Relaxed structures from a DFT study of interstitial H in amorphous In-Ga-Zn oxide (In:Ga:Zn = 3:1:2)

They can include metastable forms and reference structures, such as a clean host or a free molecule. Learned potentials proposed many of the starting structures, and made any amorphous part.

A periodic cell (Ga12In36O96Zn24), relaxed in r2SCAN:
168
Lattice="12.9662 0 0 0 12.9662 0 0 0 12.9662" pbc="T T T"
Ga 0.732 0.474 0.087
Zn 4.519 7.012 0.054
O 6.814 8.658 0.12
Ga 8.948 11.728 0.206
In 10.539 2.001 0.376
O 8.776 3.018 0.582
In 12.107 5.389 0.642
Zn 7.312 1.786 0.736
Zn 3.987 0.105 0.934
O 0.982 4.466 0.871
O 5.939 5.852 0.914
O 4.933 11.197 1.05
Zn 8.699 4.831 1.115
O 12.658 12.278 1.098
O 2.16 0.546 1.218
In 10.904 9.33 1.283
O 7.635 12.866 1.363
Zn 4.859 4.343 1.518
In 0.75 10.554 1.496
In 3.527 9.723 1.701
O 6.045 2.809 1.772
O 11.769 7.323 1.763
O 4.524 7.971 1.835
O 1.549 8.52 1.808
O 9.772 11.243 1.824
O 10.573 4.791 1.944
In 6.842 7.663 1.926
O 9.096 8.436 2.012
O 10.357 1.315 2.433
Ga 1.69 4.235 2.576
O 3.372 5.03 2.637
O 8.14 5.956 2.568
In 6.027 11.902 2.691
O 4.392 0.501 2.858
In 10.065 6.796 2.944
Zn 0.459 7.359 2.898
O 6.892 9.88 2.93
O 12.068 10.223 2.906
O 2.307 10.974 2.936
In 11.424 12.353 2.856
Zn 8.71 0.411 3.064
Zn 10.142 3.227 3.062
In 2.111 0.534 3.267
O 0.482 5.449 3.347
O 1.488 2.632 3.469
In 5.594 2.051 3.625
In 3.98 6.767 3.622
In 8.92 10.063 3.585
O 6.095 7.076 3.873
O 6.971 0.448 4.017
O 0.001 0.169 4.136
O 8.516 3.394 4.167
In 7.109 5.095 4.155
O 9.716 12.027 4.258
Zn 1.999 9.602 4.386
O 5.454 3.884 4.542
O 10.082 8.54 4.549
Zn 12.874 2.098 4.604
O 11.408 3.364 4.609
O 3.783 8.705 4.636
O 5.198 11.217 4.639
Ga 12.349 4.977 4.734
O 10.736 5.889 4.665
O 0.581 8.238 4.694
In 5.955 9.151 4.713
Zn 11.88 9.387 4.729
O 2.542 0.438 5.278
O 7.714 10.354 5.515
O 3.593 6.17 5.612
In 6.771 12.236 5.785
In 9.557 3.93 5.86
O 8.057 5.641 5.922
O 1.707 10.781 5.913
In 3.602 11.72 5.904
O 11.758 10.709 6.11
O 0.283 5.596 6.194
In 0.279 12.302 6.2
In 4.261 4.352 6.318
In 10.166 7.095 6.252
Ga 0.526 7.392 6.409
In 10.025 11.936 6.354
O 0.279 2.566 6.469
O 6.153 8.098 6.57
O 8.335 0.196 6.735
O 4.343 2.272 6.662
In 2.23 1.934 6.773
In 4.011 7.919 6.787
O 11.529 0.227 7.024
O 11.876 8.054 7.006
O 5.179 12.548 7.113
O 10.421 5.188 7.245
Ga 7.07 6.533 7.239
Zn 7.866 9.451 7.235
O 1.922 8.008 7.447
O 3.837 10.094 7.387
O 5.672 5.199 7.546
O 8.739 7.753 7.527
O 9.815 2.626 7.595
O 2.407 3.934 7.603
Zn 11.841 1.941 7.729
O 1.534 0.253 7.815
Zn 0.483 4.548 7.815
Zn 1.884 9.991 7.8
O 9.521 10.505 7.885
Ga 8.646 1.293 8.153
In 11.509 9.78 8.193
In 5.249 1.383 8.311
O 0.333 10.746 8.609
O 7.125 2.249 8.665
Ga 10.35 4.252 8.8
O 6.8 10.149 8.786
O 4.36 7.582 8.865
In 4.909 11.084 8.883
O 12.081 3.534 8.962
O 0.518 6.147 9.126
O 7.156 6.624 9.14
Zn 2.677 3.525 9.449
Zn 9.099 7.293 9.418
In 2.367 7.073 9.469
O 8.951 0.174 9.59
In 5.252 5.635 9.558
In 0.741 12.504 9.592
O 5.499 12.837 9.754
O 3.959 2.097 9.873
O 10.464 5.933 9.885
O 11.449 8.498 9.912
In 8.617 10.816 9.856
O 2.93 11.471 9.867
O 12.003 0.913 9.971
In 6.208 8.42 10.039
O 9.236 3.593 10.181
O 3.275 5.26 10.153
Ga 12.125 6.799 10.161
O 10.764 11.197 10.211
Ga 7.552 2.974 10.327
O 8.337 8.749 10.47
Ga 10.517 0.016 10.577
O 1.89 8.726 10.627
Zn 3.423 0.242 10.776
In 12.515 2.8 10.938
O 1.474 3.35 10.918
O 6.263 4.214 10.856
O 4.91 9.943 10.958
Ga 3.027 10.097 11.124
O 5.509 6.912 11.311
O 1.506 0.14 11.411
Zn 11.386 9.786 11.361
Zn 6.488 12.942 11.376
Zn 9.765 4.982 11.498
O 6.993 1.827 11.681
In 4.952 2.625 11.714
O 7.592 11.428 11.815
O 12.723 6.605 11.937
Zn 6.815 5.734 12.134
O 4.688 0.575 12.238
O 11.237 3.973 12.203
In 2.248 4.792 12.174
O 9.948 0.18 12.354
Zn 8.574 8.341 12.39
O 8.677 6.187 12.511
O 2.692 6.749 12.579
In 1.162 8.121 12.605
O 9.775 9.904 12.551
Zn 6.038 10.324 12.606
O 12.499 1.804 12.81
O 3.854 3.748 12.937
O 12.572 9.55 12.882
O 2.449 10.176 12.882

A periodic cell (Ga12HIn36O96Zn24, charge +1), relaxed in r2SCAN:
169
Lattice="12.9662 0 0 0 12.9662 0 0 0 12.9662" pbc="T T T"
O 3.821 3.43 0.034
Zn 4.505 7.021 0.05
Ga 0.783 0.56 0.134
O 6.834 8.617 0.069
Ga 8.964 11.705 0.187
In 10.484 2.013 0.384
O 8.686 2.989 0.637
Zn 7.26 1.719 0.714
In 12.13 5.349 0.68
O 0.97 4.335 0.912
O 5.911 5.809 0.902
O 5.031 11.215 0.908
Zn 8.7 4.822 1.116
Zn 3.914 1.608 1.19
O 12.819 12.316 1.193
O 2.093 1.017 1.309
In 10.929 9.317 1.271
O 7.628 12.835 1.339
Zn 4.847 4.351 1.515
In 0.78 10.51 1.488
In 3.611 9.817 1.634
O 5.78 2.588 1.704
O 11.77 7.304 1.758
O 4.53 8.008 1.805
O 1.585 8.508 1.829
O 9.807 11.247 1.79
O 10.555 4.761 1.947
In 6.825 7.706 1.918
O 9.1 8.444 1.975
O 10.352 1.296 2.427
O 8.126 5.985 2.54
Ga 1.675 4.194 2.641
O 3.352 5.029 2.604
In 5.91 11.988 2.615
O 4.329 0.623 2.947
In 10.059 6.798 2.93
Zn 0.465 7.356 2.893
O 6.869 9.9 2.911
O 12.084 10.214 2.892
O 2.348 11.012 2.905
In 11.453 12.348 2.857
Zn 8.715 0.346 3.02
Zn 10.121 3.198 3.075
In 2.08 0.467 3.294
O 0.44 5.44 3.311
In 3.961 6.787 3.587
In 8.901 10.06 3.554
O 1.545 2.664 3.66
In 5.633 2.066 3.763
O 6.079 7.094 3.852
O 6.976 0.442 3.991
O 12.957 0.17 4.168
O 8.476 3.407 4.16
In 7.118 5.158 4.155
O 9.716 11.993 4.244
Zn 2.016 9.608 4.352
O 5.453 3.948 4.496
O 10.074 8.537 4.523
O 11.393 3.35 4.618
O 3.789 8.715 4.635
O 5.183 11.254 4.613
Zn 12.867 2.093 4.668
Ga 12.325 4.972 4.716
O 10.707 5.874 4.654
O 0.594 8.236 4.678
In 5.945 9.171 4.697
Zn 11.884 9.372 4.709
O 2.481 0.361 5.328
O 7.704 10.339 5.516
O 3.579 6.168 5.576
In 9.553 3.935 5.848
In 6.779 12.224 5.754
O 8.064 5.658 5.921
O 1.724 10.733 5.923
In 3.615 11.687 5.942
O 11.78 10.686 6.103
O 0.295 5.577 6.16
In 10.146 7.097 6.236
In 0.313 12.278 6.223
In 4.242 4.351 6.288
In 10.043 11.902 6.343
Ga 0.54 7.373 6.38
O 0.264 2.591 6.539
O 4.366 2.245 6.598
O 6.141 8.092 6.56
In 2.226 1.926 6.744
O 8.343 0.152 6.75
In 4.002 7.909 6.772
O 11.534 0.21 6.998
O 11.881 8.019 6.975
O 5.219 12.511 7.149
O 10.416 5.19 7.239
Ga 7.047 6.527 7.224
Zn 7.861 9.445 7.233
O 1.92 7.982 7.448
O 3.863 10.081 7.434
O 5.668 5.165 7.519
O 8.724 7.742 7.529
O 9.805 2.627 7.587
O 2.442 3.91 7.606
Zn 11.846 1.887 7.785
Zn 0.472 4.49 7.759
Zn 1.905 9.962 7.814
O 1.537 0.273 7.854
O 9.563 10.461 7.895
Ga 8.633 1.308 8.116
In 11.567 9.742 8.156
In 5.21 1.35 8.295
O 0.361 10.745 8.617
O 7.093 2.226 8.67
Ga 10.367 4.25 8.787
O 4.344 7.511 8.845
O 6.847 10.108 8.834
In 4.957 11.074 8.935
O 12.075 3.519 8.976
O 0.525 6.082 9.122
O 7.138 6.571 9.127
Zn 9.083 7.183 9.384
Zn 2.617 3.494 9.458
In 5.228 5.599 9.528
In 2.366 6.995 9.457
O 8.88 0.258 9.649
In 0.753 12.501 9.622
O 11.976 0.898 9.922
O 3.917 2.035 9.873
O 10.496 5.92 9.885
O 11.529 8.5 9.905
In 8.741 10.57 9.901
O 2.954 11.449 9.901
O 5.492 12.857 9.859
In 6.213 8.366 10.044
O 9.248 3.608 10.176
O 3.288 5.18 10.218
Ga 12.159 6.782 10.169
O 10.779 11.202 10.226
Ga 7.569 3.015 10.294
O 8.358 8.592 10.501
Ga 10.505 0.014 10.581
O 1.937 8.632 10.655
Zn 7.153 0.041 10.805
Zn 3.414 0.185 10.848
In 12.481 2.785 10.938
O 6.256 4.206 10.851
O 4.931 9.897 10.929
O 1.462 3.279 10.952
Ga 3.046 10.036 11.113
O 5.473 6.873 11.303
Zn 11.467 9.777 11.353
O 1.506 0.119 11.457
Zn 9.798 4.995 11.5
O 6.987 1.795 11.624
In 5.008 2.587 11.579
O 7.689 11.384 11.729
O 12.737 6.564 11.955
Zn 6.816 5.764 12.132
O 11.215 3.95 12.239
In 2.261 4.671 12.241
O 9.894 0.196 12.335
Zn 8.632 8.279 12.44
O 4.454 0.6 12.501
O 8.677 6.153 12.517
O 9.817 9.865 12.516
Zn 6.135 10.325 12.534
In 1.2 8.058 12.635
O 12.4 1.71 12.736
O 2.682 6.618 12.682
O 12.612 9.524 12.885
O 2.46 10.115 12.861
H 4.781 12.715 12.883

A periodic cell (Ga12HIn36O96Zn24, charge +1), relaxed in HSE06:
169
Lattice="12.9662 0 0 0 12.9662 0 0 0 12.9662" pbc="T T T"
O 3.813 3.421 0.018
Ga 0.775 0.541 0.134
Zn 4.496 7.022 0.052
O 6.839 8.61 0.099
Ga 8.974 11.699 0.186
In 10.5 1.987 0.4
Zn 7.273 1.714 0.701
O 8.72 2.964 0.684
In 12.117 5.352 0.666
O 0.967 4.382 0.919
O 5.898 5.812 0.897
O 5.04 11.203 0.923
Zn 8.719 4.819 1.115
Zn 3.908 1.589 1.175
O 12.817 12.294 1.188
O 2.096 0.97 1.308
In 10.93 9.312 1.285
O 7.621 12.825 1.336
Zn 4.833 4.35 1.501
In 0.781 10.496 1.489
In 3.608 9.814 1.621
O 5.782 2.592 1.681
O 11.752 7.297 1.763
O 4.516 8.012 1.819
O 1.566 8.495 1.8
O 9.801 11.257 1.798
O 10.566 4.766 1.948
In 6.814 7.697 1.929
O 9.111 8.446 2.004
O 10.373 1.277 2.437
O 8.122 5.982 2.544
Ga 1.67 4.223 2.644
O 3.358 5.035 2.618
In 5.908 11.979 2.622
O 4.345 0.634 2.939
In 10.052 6.794 2.932
Zn 0.449 7.367 2.893
O 6.874 9.894 2.937
O 12.082 10.212 2.887
O 2.352 10.974 2.894
In 11.468 12.334 2.856
Zn 8.734 0.288 3
Zn 10.12 3.19 3.078
In 2.091 0.503 3.302
O 0.451 5.454 3.342
O 1.533 2.669 3.619
In 3.977 6.782 3.602
In 8.9 10.045 3.567
In 5.67 2.062 3.719
O 6.079 7.087 3.848
O 6.981 0.429 3.985
O 0.003 0.168 4.162
O 8.483 3.421 4.163
In 7.118 5.152 4.155
O 9.733 11.959 4.255
Zn 2.03 9.612 4.366
O 5.48 3.91 4.512
O 10.074 8.545 4.541
Zn 12.868 2.106 4.644
O 11.39 3.368 4.622
O 5.181 11.257 4.612
Ga 12.315 4.988 4.725
O 10.698 5.892 4.657
O 0.593 8.25 4.683
O 3.796 8.697 4.655
In 5.937 9.174 4.704
Zn 11.878 9.384 4.716
O 2.507 0.384 5.322
O 7.684 10.338 5.524
O 3.607 6.15 5.584
In 6.785 12.223 5.748
In 9.542 3.949 5.844
O 8.036 5.642 5.922
O 1.739 10.767 5.924
In 3.627 11.706 5.943
O 11.796 10.696 6.118
O 0.27 5.596 6.175
In 10.156 7.108 6.24
In 0.31 12.29 6.209
In 4.255 4.338 6.302
Ga 0.537 7.387 6.381
In 10.054 11.9 6.351
O 0.274 2.579 6.512
O 6.125 8.084 6.549
O 4.34 2.256 6.653
O 8.351 0.135 6.751
In 2.218 1.922 6.761
In 3.998 7.904 6.773
O 11.537 0.206 6.998
O 11.879 8.033 6.977
O 5.231 12.521 7.135
O 10.39 5.197 7.234
Ga 7.029 6.526 7.214
Zn 7.869 9.445 7.234
O 1.922 7.993 7.44
O 3.873 10.1 7.432
O 5.656 5.164 7.536
O 8.718 7.733 7.511
O 9.798 2.633 7.562
O 2.424 3.898 7.62
Zn 11.837 1.908 7.739
O 1.514 0.27 7.848
Zn 0.482 4.511 7.771
Zn 1.909 9.98 7.806
O 9.579 10.46 7.903
Ga 8.633 1.314 8.098
In 11.578 9.745 8.159
In 5.214 1.341 8.302
O 0.362 10.739 8.648
O 7.088 2.222 8.651
Ga 10.37 4.255 8.775
O 4.333 7.513 8.837
O 6.851 10.103 8.839
In 4.964 11.074 8.934
O 12.068 3.513 8.973
O 0.528 6.106 9.135
O 7.12 6.589 9.112
Zn 9.067 7.179 9.369
Zn 2.638 3.497 9.475
In 5.221 5.615 9.531
In 2.366 7.003 9.459
O 8.886 0.299 9.646
In 0.732 12.511 9.614
O 5.515 12.85 9.836
O 11.973 0.891 9.946
O 3.927 2.024 9.887
O 10.498 5.929 9.874
O 11.53 8.511 9.902
In 8.742 10.547 9.903
O 2.976 11.447 9.908
In 6.209 8.367 10.031
O 9.221 3.635 10.141
O 3.291 5.194 10.212
Ga 12.155 6.796 10.172
Ga 7.553 3.024 10.266
O 10.743 11.205 10.252
O 8.35 8.585 10.504
Ga 10.491 0.019 10.581
O 1.954 8.624 10.667
Zn 7.168 0.047 10.794
O 6.24 4.204 10.834
Zn 3.397 0.184 10.854
In 12.48 2.776 10.939
O 1.441 3.312 10.947
O 4.941 9.889 10.926
Ga 3.057 10.033 11.112
O 5.476 6.887 11.295
O 1.485 0.116 11.445
Zn 11.459 9.775 11.364
Zn 9.805 4.986 11.477
O 6.985 1.811 11.61
In 5.013 2.587 11.578
O 7.705 11.383 11.723
O 12.715 6.581 11.96
Zn 6.804 5.769 12.13
O 11.216 3.941 12.229
In 2.255 4.671 12.244
O 9.895 0.197 12.34
Zn 8.622 8.272 12.442
O 4.463 0.589 12.49
O 8.672 6.123 12.511
O 9.818 9.846 12.542
Zn 6.145 10.318 12.536
In 1.198 8.056 12.632
O 12.411 1.719 12.749
O 2.676 6.612 12.664
O 12.609 9.519 12.895
O 2.47 10.112 12.857
H 4.781 12.71 12.881

A periodic cell (Ga12HIn36O96Zn24, charge +1), relaxed in r2SCAN:
169
Lattice="12.9662 0 0 0 12.9662 0 0 0 12.9662" pbc="T T T"
O 2.665 10.401 0.05
Zn 4.457 6.936 0.062
O 6.896 8.58 0.141
Zn 3.404 12.259 0.285
In 10.469 2.157 0.41
O 8.658 3.148 0.432
Ga 8.688 12.002 0.369
In 12.181 5.245 0.586
Zn 7.179 1.979 0.741
O 1.029 4.277 0.83
In 10.913 9.953 0.787
O 12.141 12.022 0.878
O 5.947 5.746 0.966
Zn 8.658 4.893 1.18
O 9.713 8.318 1.214
O 1.725 12.838 1.163
O 4.902 11.184 1.267
Zn 4.88 4.196 1.475
In 0.812 10.678 1.53
O 7.531 0.138 1.578
O 12.255 7.091 1.633
O 4.525 7.887 1.77
O 10.598 4.749 1.872
In 6.742 7.576 1.942
O 1.629 8.617 1.883
O 9.555 11.274 1.888
O 6.085 2.82 2.076
In 3.557 9.652 2.071
O 10.294 1.429 2.462
Ga 1.742 4.132 2.535
O 3.408 4.926 2.601
O 8.288 6.158 2.603
In 10.331 6.956 2.661
In 5.821 12.319 2.728
O 12.028 10.278 2.785
In 11.267 12.402 2.811
Zn 0.673 7.272 2.967
O 7.111 9.478 3.019
O 4.219 0.674 3.102
Zn 10.256 3.335 3.126
In 2.118 0.419 3.196
O 2.267 11.028 3.157
Zn 8.607 0.764 3.284
O 1.533 2.498 3.366
O 0.67 5.353 3.44
In 3.953 6.676 3.609
In 8.934 10.204 3.682
O 12.906 0.151 3.928
In 5.36 2.195 3.943
O 6.015 6.945 3.895
In 7.163 5.121 4.09
O 6.875 0.64 4.211
O 8.564 3.386 4.154
O 10.068 8.541 4.293
O 3.774 8.793 4.293
Zn 12.922 2.105 4.449
O 9.695 12.191 4.351
O 10.829 5.991 4.484
Zn 11.886 9.356 4.507
O 5.351 11.181 4.535
O 5.431 4.095 4.648
Zn 1.954 9.62 4.578
O 11.497 3.391 4.703
Ga 12.384 5.04 4.734
O 0.594 8.227 4.701
In 5.974 9.068 4.707
O 2.365 0.266 5.371
O 3.41 6.288 5.622
O 7.91 10.411 5.7
In 3.66 11.634 5.762
In 6.854 12.228 5.809
In 9.524 3.872 5.888
O 8.045 5.625 5.925
O 11.757 10.682 5.941
In 0.264 12.38 5.92
In 10.035 7.048 6.081
O 1.662 10.795 6.131
O 0.322 5.577 6.22
O 0.244 1.722 6.345
In 4.084 4.418 6.306
O 4.288 2.277 6.424
Ga 0.581 7.376 6.413
O 6.087 8.072 6.532
In 10.037 11.821 6.484
O 11.822 7.915 6.847
O 8.428 0.122 6.866
In 2.247 1.755 6.927
In 4.003 7.882 6.925
O 5.171 12.555 6.985
O 10.397 5.168 7.198
Ga 6.976 6.529 7.195
O 4.008 10.055 7.2
O 2.22 3.83 7.49
O 5.466 5.323 7.524
O 8.718 7.73 7.476
O 1.889 8.099 7.508
Zn 7.948 9.51 7.473
O 11.721 12.833 7.465
O 9.902 2.533 7.553
Zn 11.806 1.874 7.699
Zn 0.457 4.732 7.941
In 11.74 9.632 7.915
Zn 2.096 10.136 8.011
In 5.275 1.398 8.134
O 9.765 10.378 8.125
Ga 8.682 1.298 8.227
O 1.792 0.55 8.625
O 7.149 2.257 8.609
Ga 10.384 4.237 8.776
In 5.025 11.02 8.839
O 12.142 3.565 8.869
O 6.79 9.955 8.942
O 0.372 10.543 8.865
O 4.249 7.634 9.004
O 0.417 6.333 9.108
O 7.053 6.611 9.093
Zn 8.956 7.03 9.324
In 12.932 12.586 9.319
Zn 2.603 3.536 9.363
O 4.168 2.445 9.522
In 5.144 5.616 9.588
In 2.271 7.168 9.598
O 5.58 12.855 9.583
O 8.85 0.244 9.746
O 3.052 11.03 9.689
O 10.45 5.901 9.866
O 11.603 1.202 9.964
O 11.513 8.686 9.957
O 9.168 3.572 10.08
O 3.116 5.288 10.122
Ga 12.012 6.885 10.195
Zn 2.723 0.012 10.299
Ga 7.445 2.99 10.322
In 6.289 8.383 10.257
In 9.729 10.053 10.276
O 11.277 11.5 10.427
O 8.514 8.41 10.64
Zn 7.126 12.958 10.626
Ga 10.367 0.1 10.802
O 6.188 4.198 10.816
Zn 12.922 10.02 10.825
In 12.527 2.818 10.927
O 1.533 3.18 10.91
O 1.716 8.744 10.905
O 4.937 9.791 11.197
Ga 3.095 9.971 11.243
O 0.94 12.426 11.24
O 5.465 6.822 11.363
In 4.727 2.241 11.51
Zn 9.688 4.867 11.474
O 6.821 1.729 11.638
O 3.82 0.414 11.823
O 12.661 6.508 11.88
O 11.219 3.922 12.158
In 2.344 4.644 12.165
Zn 6.72 5.535 12.162
O 9.43 10.559 12.3
O 7.01 11.827 12.293
O 9.651 0.419 12.468
O 8.585 6.004 12.479
O 2.603 6.633 12.647
Zn 8.678 8.044 12.571
H 6.425 12.454 12.747
O 12.405 1.687 12.755
O 3.984 3.589 12.832
O 12.748 9.625 12.758
Zn 5.922 10.156 12.85
Ga 0.345 0.13 12.853
In 0.966 7.876 12.911

A periodic cell (Ga12HIn36O96Zn24, charge +1), relaxed in HSE06:
169
Lattice="12.9662 0 0 0 12.9662 0 0 0 12.9662" pbc="T T T"
O 2.675 10.399 0.043
Zn 4.454 6.946 0.051
O 6.916 8.584 0.199
Zn 3.406 12.254 0.301
In 10.484 2.131 0.408
Ga 8.725 11.973 0.363
O 8.689 3.121 0.46
In 12.173 5.246 0.593
Zn 7.205 1.956 0.721
O 1.022 4.297 0.838
In 10.926 9.918 0.819
O 5.928 5.752 0.944
O 12.163 12.021 0.892
Zn 8.676 4.885 1.175
O 9.738 8.286 1.207
O 1.73 12.845 1.172
O 4.909 11.165 1.286
Zn 4.866 4.2 1.443
In 0.814 10.675 1.528
O 7.528 0.101 1.568
O 12.238 7.072 1.651
O 4.517 7.887 1.778
O 10.601 4.749 1.882
O 1.617 8.613 1.863
O 9.563 11.252 1.898
O 6.066 2.804 2.014
In 6.73 7.548 1.955
In 3.536 9.636 2.04
O 10.315 1.416 2.45
Ga 1.733 4.134 2.539
O 3.407 4.908 2.612
O 8.272 6.141 2.608
In 10.316 6.941 2.669
In 5.814 12.295 2.74
O 12.041 10.275 2.782
In 11.292 12.389 2.81
Zn 0.653 7.28 2.968
O 4.231 0.663 3.108
Zn 10.25 3.318 3.13
O 7.131 9.436 3.086
O 2.275 11.013 3.133
In 2.124 0.428 3.2
Zn 8.633 0.676 3.252
O 1.521 2.492 3.348
O 0.686 5.359 3.462
In 3.937 6.653 3.606
In 8.938 10.203 3.707
O 12.916 0.14 3.935
In 5.411 2.185 3.87
O 5.988 6.908 3.882
In 7.162 5.122 4.115
O 6.883 0.612 4.188
O 8.57 3.42 4.169
O 10.07 8.543 4.29
O 3.75 8.764 4.28
O 9.73 12.193 4.328
Zn 12.924 2.1 4.453
O 10.827 6.005 4.495
Zn 11.876 9.367 4.516
Zn 1.949 9.632 4.572
O 5.369 11.166 4.558
O 11.503 3.401 4.702
O 5.463 4.033 4.668
Ga 12.38 5.05 4.732
O 0.586 8.239 4.703
In 5.898 9.031 4.674
O 2.381 0.281 5.367
O 3.442 6.262 5.623
O 8.047 10.516 5.755
In 3.667 11.658 5.765
In 6.865 12.244 5.814
In 9.528 3.893 5.888
O 8.031 5.639 5.931
In 0.249 12.386 5.924
O 11.741 10.693 5.95
In 10.043 7.06 6.087
O 1.661 10.826 6.115
O 0.294 5.598 6.228
O 0.242 1.704 6.348
In 4.106 4.399 6.316
Ga 0.562 7.391 6.41
O 4.255 2.284 6.504
O 6.062 8.079 6.497
In 10.006 11.806 6.479
O 8.44 0.159 6.849
In 2.23 1.757 6.946
In 3.989 7.871 6.921
O 11.814 7.943 6.856
O 5.184 12.562 6.976
O 10.372 5.186 7.2
Ga 6.963 6.552 7.183
O 3.992 10.062 7.177
O 9.89 2.557 7.545
O 2.203 3.828 7.506
O 5.46 5.339 7.529
O 8.714 7.744 7.458
O 1.884 8.099 7.492
Zn 7.98 9.536 7.487
O 11.71 12.827 7.461
Zn 11.788 1.872 7.698
Zn 0.454 4.744 7.947
In 11.737 9.655 7.921
Zn 2.088 10.139 7.992
Ga 8.67 1.324 8.215
In 5.261 1.395 8.157
O 9.78 10.385 8.168
O 1.776 0.538 8.625
O 7.128 2.261 8.601
Ga 10.374 4.25 8.771
In 5.017 11.027 8.8
O 12.122 3.575 8.868
O 6.751 9.947 8.907
O 0.37 10.552 8.859
O 4.228 7.641 8.987
O 0.42 6.344 9.126
O 7.04 6.648 9.073
Zn 8.947 7.051 9.314
In 12.922 12.588 9.314
Zn 2.626 3.553 9.374
O 4.148 2.409 9.555
In 5.143 5.647 9.585
In 2.267 7.171 9.592
O 5.583 12.838 9.568
O 8.839 0.29 9.744
O 3.074 11.014 9.687
O 10.445 5.918 9.864
O 11.611 1.207 9.958
O 11.531 8.694 9.967
O 9.144 3.593 10.06
O 3.128 5.31 10.124
Ga 12.011 6.89 10.206
In 6.288 8.401 10.232
Ga 7.42 3.009 10.301
In 9.778 10.029 10.308
Zn 2.712 12.954 10.302
O 11.273 11.517 10.42
Zn 7.114 0.005 10.632
O 8.506 8.43 10.64
Ga 10.358 0.111 10.779
O 6.185 4.23 10.791
Zn 12.944 10.043 10.837
In 12.515 2.823 10.921
O 1.496 3.241 10.898
O 1.734 8.74 10.906
O 4.948 9.769 11.219
Ga 3.116 9.961 11.241
O 0.925 12.405 11.239
O 5.475 6.856 11.348
In 4.705 2.222 11.527
Zn 9.699 4.86 11.464
O 6.797 1.753 11.623
O 3.806 0.406 11.83
O 12.64 6.522 11.898
Zn 6.717 5.558 12.146
O 11.224 3.915 12.165
In 2.331 4.653 12.167
O 9.478 10.533 12.317
O 7.045 11.814 12.291
O 9.662 0.403 12.459
O 8.585 5.984 12.477
Zn 8.671 8.03 12.578
O 12.405 1.674 12.733
O 2.594 6.63 12.654
O 3.958 3.584 12.811
O 12.752 9.621 12.772
H 6.493 12.431 12.787
Ga 0.352 0.124 12.855
In 0.964 7.874 12.902
Zn 5.937 10.148 12.857
